Relaxed surfaces of TaGaC2Hf2 (P-3m1)

Miller indices refer to the conventional cell with roughly a = 3.2 Å, c = 9.4 Å. A slab's termination, or an adsorbate's site, needn't be the most stable one. Unless it was free, the lattice is the bulk crystal's, which may come from another functional.

A (01-12) slab (10 C, 5 Ga, 10 Hf and 5 Ta atoms), relaxed in r2SCAN:
30
Lattice="3.2435 0 0 0 10.9749 0 0 0 25.319" pbc="T T F"
Hf 1.622 6.554 7.52
Ga 0 4.136 7.744
C 0 8.027 7.664
C 0 0.123 7.971
Ta 1.622 9.544 8.055
Hf 1.622 1.606 8.172
Hf 0 7.788 9.991
Ga 1.622 5.35 10.068
C 1.622 9.36 10.152
Ta 0 10.948 10.323
C 1.622 1.552 10.38
Hf 0 3.064 10.584
Hf 1.622 9.262 12.379
C 0 10.816 12.55
Ta 1.622 1.438 12.659
Ga 0 6.925 12.659
C 0 3.035 12.769
Hf 1.622 4.589 12.94
Hf 0 10.787 14.735
C 1.622 1.324 14.939
Ta 0 2.902 14.995
C 1.622 4.491 15.167
Hf 0 6.062 15.328
Ga 1.622 8.5 15.251
Hf 1.622 1.269 17.147
C 0 2.752 17.348
Ta 1.622 4.307 17.264
Ga 0 9.714 17.575
C 0 5.824 17.655
Hf 1.622 7.296 17.799

A (0001) slab (4 C, 2 Ga, 4 Hf and 2 Ta atoms), relaxed in r2SCAN with the first 5 atoms held:
12
Lattice="3.2435 0 0 -1.6217 2.8089 0 0 0 31.6333" pbc="T T F"
Hf 1.622 0.936 12.483
Ga 0 0 14.705
Hf 0 1.873 16.928
C 1.622 0.936 18.13
Ta 0 0 19.419
Hf 0 1.873 7.516
C 1.622 0.936 8.704
Ta 0 0 9.991
C 0 1.873 11.286
C 0 1.873 20.689
Hf 1.622 0.936 21.906
Ga 0 0 24.11

A (01-18) slab (20 C, 10 Ga, 20 Hf and 10 Ta atoms), relaxed in r2SCAN with the first 29 atoms held:
60
Lattice="3.2435 0 0 0 24.3691 0 0 0 28.5268" pbc="T T F"
Ta 0 0 11.847
Ga 0 12.185 11.847
C 0 3.952 12.107
Hf 1.622 19.088 12.333
Hf 0 7.871 12.448
C 1.622 23.007 12.673
Ta 1.622 2.59 12.934
Ga 1.622 14.775 12.934
C 1.622 6.543 13.194
Hf 0 21.678 13.42
Hf 1.622 10.461 13.534
C 0 1.228 13.76
Ta 0 5.18 14.02
Ga 0 17.365 14.02
C 0 9.133 14.281
Hf 1.622 24.269 14.506
Hf 0 13.051 14.621
C 1.622 3.818 14.847
Ta 1.622 7.771 15.107
Ga 1.622 19.955 15.107
C 1.622 11.723 15.367
Hf 0 2.49 15.593
Hf 1.622 15.642 15.708
C 0 6.408 15.934
Ta 0 10.361 16.194
Ga 0 22.545 16.194
C 0 14.313 16.454
Hf 1.622 5.08 16.68
Hf 0 18.232 16.795
Ga 0 1.894 7.498
Hf 0 21.848 8.155
Ga 1.622 3.894 8.417
C 1.622 20.541 8.828
Hf 1.622 0.133 9.128
Ga 0 7.115 9.686
Ta 0 19.278 9.8
C 0 23.151 9.92
Hf 0 2.673 10.349
C 1.622 17.835 10.398
Ga 1.622 9.52 10.769
Ta 1.622 21.817 10.782
C 1.622 1.325 11.03
Hf 1.622 5.298 11.315
Hf 0 16.597 11.263
C 0 20.439 11.573
C 1.622 8.994 17.026
Ga 1.622 0.678 17.221
Ta 1.622 12.956 17.278
C 1.622 16.894 17.546
Hf 0 7.667 17.764
Hf 1.622 20.734 17.852
C 0 11.59 18.121
Ta 0 15.528 18.341
C 0 19.502 18.716
Hf 1.622 10.267 18.844
C 1.622 14.181 19.194
Ta 1.622 18.059 19.324
Hf 0 12.872 19.937
C 0 16.815 20.294
Hf 1.622 15.503 20.965

A (01-13) slab (10 C, 5 Ga, 10 Hf and 5 Ta atoms), relaxed in r2SCAN with the first 11 atoms held:
30
Lattice="3.2435 0 0 -1.6217 12.6451 0 0 0 24.6884" pbc="T T F"
C 1.622 1.585 10.48
Ta 0 0 10.641
C 0 11.06 10.802
Hf 1.622 9.54 10.905
Ga 0 7.258 11.689
Hf 1.622 4.977 12.472
C 0 3.457 12.575
Ta 1.622 1.872 12.736
C 0 0.287 12.897
Hf 0 11.412 13
Ga 1.622 9.13 13.783
Ga 0 3.541 7.61
Hf 1.622 1.205 8.275
C 1.622 12.35 8.337
C 1.622 9.232 8.623
Ta 0 10.808 8.689
Hf 0 7.745 8.869
Ga 1.622 5.285 9.227
Hf -0.001 3.107 10.406
Hf 0 6.881 14.499
C 1.622 5.316 14.646
Ta 0 3.738 14.779
C 1.622 2.163 14.992
Hf 0.001 0.626 15.104
Ga 0 10.991 16.058
Hf 1.622 8.614 16.577
Ta 1.622 5.588 16.736
C 0 7.138 16.817
Hf 1.622 2.569 17.138
C 0 4.043 17.097

A (01-13) slab (20 C, 10 Ga, 20 Hf and 10 Ta atoms), relaxed in r2SCAN with the first 22 atoms held:
60
Lattice="3.2435 0 0 0 25.2902 0 0 0 25.4715" pbc="T T F"
C 0 11.06 10.802
C 1.622 23.705 10.802
Hf 1.622 9.54 10.905
Hf 0 22.185 10.905
Ga 0 7.258 11.689
Ga 1.622 19.904 11.689
Hf 1.622 4.977 12.472
Hf 0 17.622 12.472
C 0 3.457 12.575
C 1.622 16.102 12.575
Ta 1.622 1.872 12.736
Ta 0 14.517 12.736
C 0 0.287 12.897
C 1.622 12.932 12.897
Hf 0 11.412 13
Hf 1.622 24.057 13
Ga 1.622 9.13 13.783
Ga 0 21.775 13.783
Hf 0 6.849 14.566
Hf 1.622 19.494 14.566
C 1.622 5.329 14.669
C 0 17.974 14.669
Ga 0 3.55 7.613
Hf 1.622 1.22 8.272
Hf 0 13.804 8.323
C 0 25.016 8.342
C 1.622 12.336 8.352
C 1.622 9.218 8.621
C 0 21.922 8.613
Ta 0 10.775 8.697
Ta 1.622 23.486 8.693
Hf 0 7.731 8.879
Hf 1.622 20.441 8.856
Ga 1.622 5.279 9.237
Ga 0 18.07 9.429
Hf 0 3.109 10.405
Hf 1.622 15.753 10.377
C 1.622 1.577 10.467
C 0 14.22 10.474
Ta 0 0.012 10.675
Ta 1.622 12.641 10.671
Ta 0 3.731 14.797
Ta 1.622 16.393 14.8
C 1.622 2.166 15.005
C 0 14.814 14.997
Hf 0 0.634 15.066
Hf 1.622 13.281 15.094
Ga 0 10.964 16.042
Ga 1.622 23.755 16.235
Hf 1.622 8.593 16.615
Hf 0 21.303 16.592
Ta 1.622 5.548 16.779
Ta 0 18.259 16.774
C 0 7.112 16.859
C 1.622 19.816 16.85
C 0 4.018 17.13
Hf 0 15.23 17.148
C 1.622 16.698 17.119
Hf 1.622 2.523 17.199
Ga 0 0.194 17.859

A (01-14) slab (12 C, 6 Ga, 12 Hf and 6 Ta atoms), relaxed in r2SCAN with the first 13 atoms held:
36
Lattice="3.2435 0 0 0 14.6673 0 0 0 26.5381" pbc="T T F"
C 1.622 13.121 11.497
Hf 0 11.631 11.816
Hf 1.622 5.188 12.212
C 0 3.698 12.531
Ta 1.622 2.152 12.917
Ga 1.622 9.485 12.917
C 0 0.606 13.302
Hf 1.622 13.783 13.621
Hf 0 7.339 14.018
C 1.622 5.849 14.337
Ta 0 4.303 14.722
Ga 0 11.637 14.722
C 1.622 2.758 15.108
Ga 0 3.173 7.638
Hf 1.622 0.881 8.598
C 0 14.07 8.863
Ga 1.622 4.952 9.219
Ta 1.622 12.601 9.436
C 0 11.036 9.588
Hf 1.622 9.599 10.03
Hf 0 2.992 10.468
C 1.622 1.509 10.733
Ga 0 7.277 10.829
Ta 0 0.004 11.139
Hf 0 1.254 15.422
Hf 1.622 9.519 15.738
C 0 7.997 16.111
Ta 1.622 6.449 16.484
Ga 1.622 13.891 16.786
C 0 4.901 16.915
Hf 1.622 3.423 17.225
Hf 0 11.559 17.539
C 1.622 10.129 17.985
Ta 0 8.581 18.139
C 1.622 7.109 18.717
Hf 0 5.657 18.987

A (01-17) slab (18 C, 9 Ga, 18 Hf and 9 Ta atoms), relaxed in r2SCAN with the first 29 atoms held:
54
Lattice="3.2435 0 0 -1.6217 21.806 0 0 0 29.1886" pbc="T T F"
C 0 9 11.823
Ga 0 17.235 11.973
C 1.622 3.664 12.123
Hf 0 12.897 12.358
Ta 1.622 7.598 12.58
Hf 0 2.3 12.802
C 1.622 11.533 13.037
Ga 1.622 19.768 13.187
C 0 6.197 13.338
Hf 1.622 15.43 13.572
Ta 0 10.131 13.795
Hf 1.622 4.833 14.017
C 0 14.066 14.251
Ga 1.622 0.495 14.402
C 1.622 8.73 14.552
Hf 0 17.963 14.787
Ta 1.622 12.664 15.009
Hf 0 7.366 15.231
C 1.622 16.599 15.466
Ga 0 3.027 15.616
C 0 11.262 15.767
Hf 1.622 20.495 16.001
Ta 0 15.197 16.224
Hf 1.622 9.898 16.446
C 0 19.131 16.68
Ga 1.622 5.56 16.831
C 1.622 13.795 16.981
Hf 1.622 1.222 17.216
Ta 1.622 17.73 17.438
Hf 0 2.68 7.574
C 1.622 1.342 8.194
Hf 1.622 5.266 8.718
Ta 0 0.066 9.119
C 0 3.922 9.4
C 0 20.409 9.656
Hf 0 7.82 9.938
Ta 1.622 2.539 10.194
Hf 1.622 19.139 10.439
C 1.622 6.463 10.593
C 0 1.129 10.936
Hf 1.622 10.362 11.147
Ta 0 5.059 11.368
Hf 0 21.568 11.681
Hf 0 12.415 17.708
Ga 0 8.176 18.04
C 1.622 21.702 17.969
C 0 16.384 18.18
Ta 0 20.204 18.526
Hf 1.622 15.012 18.803
Ga 1.622 10.503 19.242
C 1.622 18.928 19.448
Hf 0 17.558 20.086
Ga 0 13.757 20.692
Ga 1.622 15.703 21.645

A (01-18) slab (20 C, 10 Ga, 20 Hf and 10 Ta atoms), relaxed in r2SCAN with the first 35 atoms held:
60
Lattice="3.2435 0 0 0 24.3691 0 0 0 29.6136" pbc="T T F"
Ta 0 0 11.847
Ga 0 12.185 11.847
C 0 3.952 12.107
Hf 1.622 19.088 12.333
Hf 0 7.871 12.448
C 1.622 23.007 12.673
Ta 1.622 2.59 12.934
Ga 1.622 14.775 12.934
C 1.622 6.543 13.194
Hf 0 21.678 13.42
Hf 1.622 10.461 13.534
C 0 1.228 13.76
Ta 0 5.18 14.02
Ga 0 17.365 14.02
C 0 9.133 14.281
Hf 1.622 24.269 14.506
Hf 0 13.051 14.621
C 1.622 3.818 14.847
Ta 1.622 7.771 15.107
Ga 1.622 19.955 15.107
C 1.622 11.723 15.367
Hf 0 2.49 15.593
Hf 1.622 15.642 15.708
C 0 6.408 15.934
Ta 0 10.361 16.194
Ga 0 22.545 16.194
C 0 14.313 16.454
Hf 1.622 5.08 16.68
Hf 0 18.232 16.795
C 1.622 8.999 17.02
Ga 1.622 0.766 17.281
Ta 1.622 12.951 17.281
C 1.622 16.903 17.541
Hf 0 7.67 17.767
Hf 1.622 20.822 17.881
Ga 0 1.775 7.529
Ga 1.622 3.744 8.367
Hf 1.622 0.035 9.195
Ga 0 7.146 9.681
C 0 23.069 9.902
Hf 0 2.644 10.347
Ga 1.622 9.468 10.749
Ta 1.622 21.842 10.886
C 1.622 1.306 11.039
Hf 1.622 5.3 11.312
C 0 20.372 11.515
C 0 11.587 18.111
Ta 0 15.543 18.367
C 0 19.478 18.633
Hf 1.622 10.266 18.842
Hf 0 23.305 18.943
C 1.622 14.178 19.207
Ta 1.622 18.112 19.428
C 1.622 22.085 19.814
Hf 0 12.854 19.933
C 0 16.766 20.282
Ta 0 20.637 20.413
Hf 1.622 15.457 21.026
C 1.622 19.398 21.385
Hf 0 18.084 22.054

A (01-15) slab (14 C, 7 Ga, 14 Hf and 7 Ta atoms), relaxed in r2SCAN with the first 13 atoms held:
42
Lattice="3.2435 0 0 -1.6217 16.9156 0 0 0 26.4429" pbc="T T F"
Ta 0 4.664 11.656
C 1.622 3.168 12.204
Hf 1.622 9.94 12.197
Ga 1.622 14.288 12.439
Hf 0 1.721 12.681
C 0 8.492 12.673
Ta 1.622 6.997 13.221
C 0 5.501 13.77
Hf 0 12.272 13.762
Ga 0 16.62 14.004
Hf 1.622 4.053 14.246
C 1.622 10.825 14.238
Ta 0 9.329 14.787
Hf 0 2.83 7.561
C 1.622 1.414 7.991
Ta 0 0.013 8.726
Hf 1.622 5.241 9.065
C 0 15.41 9.061
Ga 1.622 9.677 9.345
C 0 3.814 9.543
Hf 1.621 14.026 9.649
Ta 1.622 2.323 10.132
Ga 0 11.739 10.539
Hf 0 7.636 10.599
C 0 0.826 10.677
C 1.622 6.16 11.078
Hf 0 16.278 11.216
Hf 1.622 14.613 15.244
C 1.622 7.86 15.337
Hf 0 6.404 15.754
C 0 13.133 15.783
Ga 0 2.158 15.856
Ta 1.622 11.624 16.312
Hf 0 16.827 16.832
C 0 10.145 16.915
Ga 1.621 4.529 17.164
Hf 1.622 8.665 17.431
C 1.622 15.444 17.415
Ta 0 13.927 17.733
C 1.622 12.514 18.462
Ga 0 6.516 18.608
Hf 0 11.104 18.888

A (01-11) slab (20 C, 10 Ga, 20 Hf and 10 Ta atoms), relaxed in r2SCAN:
60
Lattice="3.2435 0 0 0 19.6751 0 0 0 28.4599" pbc="T T F"
Hf 1.622 7.192 7.757
Ga 0 4.884 7.9
Hf 0 16.703 7.971
C 0 8.572 8.237
C 1.622 18.062 8.407
Ta 1.622 9.889 9.027
Ta 0 19.471 9.114
C 1.622 1.306 9.362
C 0 11.386 9.356
Hf 0 2.728 9.796
Hf 1.622 12.776 9.882
Ga 1.622 5.202 10.015
Ga 0 15.059 10.091
Hf 0 7.653 10.416
Hf 1.622 17.367 10.665
C 1.622 9.168 10.989
C 0 18.877 11.121
Ta 1.622 0.721 11.623
Ta 0 10.67 11.578
C 0 2.256 12.015
C 1.622 12.185 12.049
Hf 1.622 3.708 12.514
Hf 0 13.622 12.627
Ga 0 6.137 12.841
Hf 1.622 8.533 13.092
Ga 1.622 15.983 13.107
Hf 0 18.339 13.26
C 0 9.942 13.702
C 1.622 0.095 13.786
Ta 0 1.604 14.23
Ta 1.622 11.442 14.23
C 1.622 3.113 14.674
C 0 12.941 14.758
Hf 0 4.545 15.2
Ga 1.622 6.9 15.353
Hf 1.622 14.35 15.368
Ga 0 16.746 15.619
Hf 0 9.262 15.833
Hf 1.622 19.175 15.946
C 0 0.952 16.445
C 1.622 10.698 16.411
Ta 1.622 2.487 16.837
Ta 0 12.213 16.882
C 0 4.007 17.339
C 1.622 13.715 17.471
Hf 1.622 5.516 17.795
Hf 0 15.23 18.044
Ga 0 7.824 18.369
Ga 1.622 17.681 18.445
Hf 1.622 10.107 18.578
Hf 0 0.48 18.664
C 1.622 1.902 19.098
C 0 11.497 19.104
Ta 0 3.413 19.346
Ta 1.622 12.994 19.433
C 1.622 4.821 20.053
C 0 14.311 20.223
Hf 0 6.181 20.489
Ga 0 17.999 20.56
Hf 1.622 15.691 20.703

A (01-17) slab (18 C, 9 Ga, 18 Hf and 9 Ta atoms), relaxed in r2SCAN with the first 23 atoms held:
54
Lattice="3.2435 0 0 -1.6217 21.806 0 0 0 27.9742" pbc="T T F"
Ta 0 0 11.751
Hf 0 16.507 11.973
C 0 3.934 12.207
Ga 0 12.169 12.358
C 0 20.404 12.508
Hf 0 7.831 12.743
Ta 1.622 2.533 12.965
Hf 1.622 19.04 13.187
C 1.622 6.467 13.422
Ga 1.622 14.702 13.572
C 0 1.131 13.723
Hf 1.622 10.364 13.957
Ta 0 5.066 14.18
Hf 0 21.573 14.402
C 0 9 14.636
Ga 0 17.235 14.787
C 1.622 3.664 14.937
Hf 0 12.897 15.172
Ta 1.622 7.598 15.394
Hf 0 2.3 15.616
C 1.622 11.533 15.851
Ga 1.622 19.768 16.001
C 0 6.197 16.152
Ga 0 2.134 7.514
Hf 1.622 19.475 7.936
Ga 1.622 4.1 8.543
C 0 18.136 8.544
Hf 1.622 0.273 9.039
Ta 1.622 16.827 9.451
C 1.622 20.689 9.764
Ga 0 7.221 9.955
C 0 15.356 9.977
Hf 0 2.744 10.389
Ta 0 19.313 10.558
Hf 1.622 14.076 10.779
C 1.622 1.364 11
Ga 1.622 9.596 11.157
C 1.622 17.896 11.28
Hf 1.622 5.319 11.482
Hf 1.622 15.438 16.289
Ta 0 10.136 16.604
Hf 1.622 4.84 16.823
C 0 14.074 17.035
Ga 1.622 0.412 17.151
C 1.622 8.732 17.385
Hf 0 17.882 17.532
Ta 1.622 12.666 17.778
Hf 0 7.368 18.045
C 1.622 16.603 18.305
C 0 11.281 18.572
Ta 0 15.144 18.852
Hf 1.622 9.94 19.252
C 1.622 13.865 19.775
Hf 0 12.526 20.397

A (01-16) slab (16 C, 8 Ga, 16 Hf and 8 Ta atoms), relaxed in r2SCAN with the first 21 atoms held:
48
Lattice="3.2435 0 0 0 19.3114 0 0 0 28.6021" pbc="T T F"
Hf 1.622 5.302 11.725
C 0 3.898 12.317
C 1.622 17.865 12.282
Hf 0 16.461 12.874
Ta 1.622 2.451 12.985
Ga 0 12.107 12.985
Hf 0 7.753 13.097
C 0 1.005 13.653
C 1.622 6.349 13.689
Hf 1.622 18.912 14.245
Ta 0 4.903 14.357
Ga 1.622 14.559 14.357
Hf 1.622 10.205 14.468
C 1.622 3.456 15.025
C 0 8.801 15.06
Hf 0 2.052 15.617
Ta 1.622 7.354 15.728
Ga 0 17.01 15.728
Hf 0 12.656 15.839
C 0 5.908 16.396
C 1.622 11.252 16.431
Ga 0 2.361 7.568
Ga 1.622 4.276 8.695
Hf 1.622 0.369 8.986
C 0 18.279 9.528
Ga 0 7.287 10.277
Hf 0 2.802 10.43
Ta 1.622 16.946 10.363
C 0 15.433 10.814
C 1.622 1.397 10.965
Hf 1.622 14.103 11.521
Ta 0 0.004 11.641
Ga 1.622 9.628 11.639
Hf 1.622 4.501 16.978
Ta 0 9.814 17.094
Hf 1.622 15.124 17.113
Ga 1.622 0.339 17.347
C 1.622 8.36 17.786
C 0 13.718 17.77
Hf 0 6.958 18.357
Ta 1.622 12.267 18.425
Hf 0 17.489 18.491
C 0 10.833 19.132
C 1.622 16.168 19.196
Ta 0 14.678 19.648
Hf 1.622 9.452 19.725
C 1.622 13.345 20.494
Hf 0 11.969 21.027

A (01-15) slab (14 C, 7 Ga, 14 Hf and 7 Ta atoms), relaxed in r2SCAN with the first 18 atoms held:
42
Lattice="3.2435 0 0 -1.6217 16.9156 0 0 0 27.7665" pbc="T T F"
Ta 0 4.664 11.656
C 1.622 3.168 12.204
Hf 1.622 9.94 12.197
Ga 1.622 14.288 12.439
Hf 0 1.721 12.681
C 0 8.492 12.673
Ta 1.622 6.997 13.221
C 0 5.501 13.77
Hf 0 12.272 13.762
Ga 0 16.62 14.004
Hf 1.622 4.053 14.246
C 1.622 10.825 14.238
Ta 0 9.329 14.787
C 1.622 7.833 15.336
Hf 1.622 14.604 15.328
Ga 0 2.037 15.57
Hf 0 6.385 15.812
C 0 13.157 15.804
Hf 0 2.835 7.567
C 1.622 1.42 7.985
Ta 0 0.023 8.717
C 0 15.416 9.045
Hf 1.622 5.252 9.061
C 0 3.817 9.544
Hf 1.622 14.042 9.641
Ta 1.622 2.328 10.136
Hf 0 7.614 10.637
Ga 0 11.803 10.62
C 0 0.826 10.667
C 1.622 6.17 11.09
Hf 0 16.282 11.208
Ta 1.622 11.659 16.326
C 0 10.216 16.885
Hf 0 16.851 16.866
Ga 1.622 4.257 17.071
Hf 1.622 8.77 17.307
C 1.622 15.468 17.462
Ta 0 13.92 17.791
C 1.622 12.525 18.515
Ga 0 7.152 18.912
Hf 0 11.082 18.942
Ga 1.622 8.985 20.19

A (01-16) slab (16 C, 8 Ga, 16 Hf and 8 Ta atoms), relaxed in r2SCAN with the first 22 atoms held:
48
Lattice="3.2435 0 0 0 19.3114 0 0 0 27.2308" pbc="T T F"
Hf 1.622 14.009 11.503
Ta 0 0 11.614
Ga 1.622 9.656 11.614
Hf 1.622 5.302 11.725
C 0 3.898 12.317
C 1.622 17.865 12.282
Hf 0 16.461 12.874
Ta 1.622 2.451 12.985
Ga 0 12.107 12.985
Hf 0 7.753 13.097
C 0 1.005 13.653
C 1.622 6.349 13.689
Hf 1.622 18.912 14.245
Ta 0 4.903 14.357
Ga 1.622 14.559 14.357
Hf 1.622 10.205 14.468
C 1.622 3.456 15.025
C 0 8.801 15.06
Hf 0 2.052 15.617
Ta 1.622 7.354 15.728
Ga 0 17.01 15.728
Hf 0 12.656 15.839
Ga 0 2.443 7.545
Hf 0 17.222 7.66
C 1.622 15.846 8.184
Ga 1.622 4.401 8.743
Hf 1.622 0.445 8.923
Ta 0 14.483 9.007
C 1.622 12.982 9.438
C 0 18.324 9.558
Hf 0 11.657 10.16
Ga 0 7.294 10.303
Ta 1.622 16.899 10.266
Hf 0 2.829 10.425
C 1.622 1.411 10.948
C 0 15.439 10.899
C 0 5.902 16.41
C 1.622 11.24 16.438
Ga 1.622 0.069 17.037
Hf 1.622 4.502 16.979
Ta 0 9.792 17.073
Hf 1.622 15.023 17.173
C 1.622 8.356 17.772
C 0 13.702 17.891
Ta 1.622 12.198 18.334
Hf 0 6.968 18.366
C 0 10.854 19.157
Hf 1.622 9.476 19.678

A (01-14) slab (12 C, 6 Ga, 12 Hf and 6 Ta atoms), relaxed in r2SCAN with the first 14 atoms held:
36
Lattice="3.2435 0 0 0 14.6673 0 0 0 25.4372" pbc="T T F"
Hf 1.622 13.783 10.715
Hf 0 7.339 11.111
C 1.622 5.849 11.43
Ta 0 4.303 11.816
Ga 0 11.637 11.816
C 1.622 2.758 12.202
Hf 0 1.268 12.521
Hf 1.622 9.491 12.917
C 0 8.001 13.236
Ta 1.622 6.455 13.621
Ga 1.622 13.789 13.621
C 0 4.909 14.007
Hf 1.622 3.419 14.326
Hf 0 11.643 14.722
Hf 0 2.986 7.547
C 1.622 1.535 7.797
Ga 0 7.407 8.259
Ta 0 0.044 8.356
C 1.622 13.159 8.498
Hf 0 11.722 8.965
Hf 1.622 5.227 9.264
C 0 3.713 9.618
Ga 1.622 9.346 9.672
Ta 1.622 2.177 10.045
C 0 0.634 10.397
C 1.622 10.125 15.04
Ta 0 8.581 15.392
Ga 0 1.412 15.765
C 1.622 7.046 15.819
Hf 0 5.531 16.173
Hf 1.622 13.704 16.472
C 0 12.267 16.939
Ta 1.622 10.714 17.082
Ga 1.622 3.352 17.178
C 0 9.223 17.641
Hf 1.622 7.773 17.89

A (01-11) slab (10 C, 5 Ga, 10 Hf and 5 Ta atoms), relaxed in r2SCAN with the first 11 atoms held:
30
Lattice="3.2435 0 0 -1.6217 9.8376 0 0 0 28.1973" pbc="T T F"
C 0 2.305 12.067
Hf 1.622 3.724 12.621
Ga 0 6.122 12.884
Hf 1.622 8.519 13.147
C 1.622 0.101 13.701
Ta 0 1.604 14.23
C 1.622 3.107 14.759
Hf 0 4.526 15.313
Ga 1.622 6.924 15.576
Hf 0 9.321 15.839
C 0 0.903 16.393
Hf 1.622 7.185 7.766
Ga 0 4.915 7.948
C 0 8.55 8.256
Ta 0 0.01 9.05
C 1.622 1.493 9.383
Hf 0 2.874 9.885
Ga 1.622 5.26 10.088
Hf 0 7.644 10.45
C 1.622 9.134 11.028
Ta 1.622 0.789 11.596
Ta 1.622 2.418 16.874
C 0 3.914 17.419
Hf 1.621 5.407 17.931
Ga 0.001 7.81 18.427
Hf 0 0.356 18.579
C 1.622 1.752 19.118
Ta 0 3.263 19.413
C 1.622 4.666 20.157
Hf 0 6.04 20.549
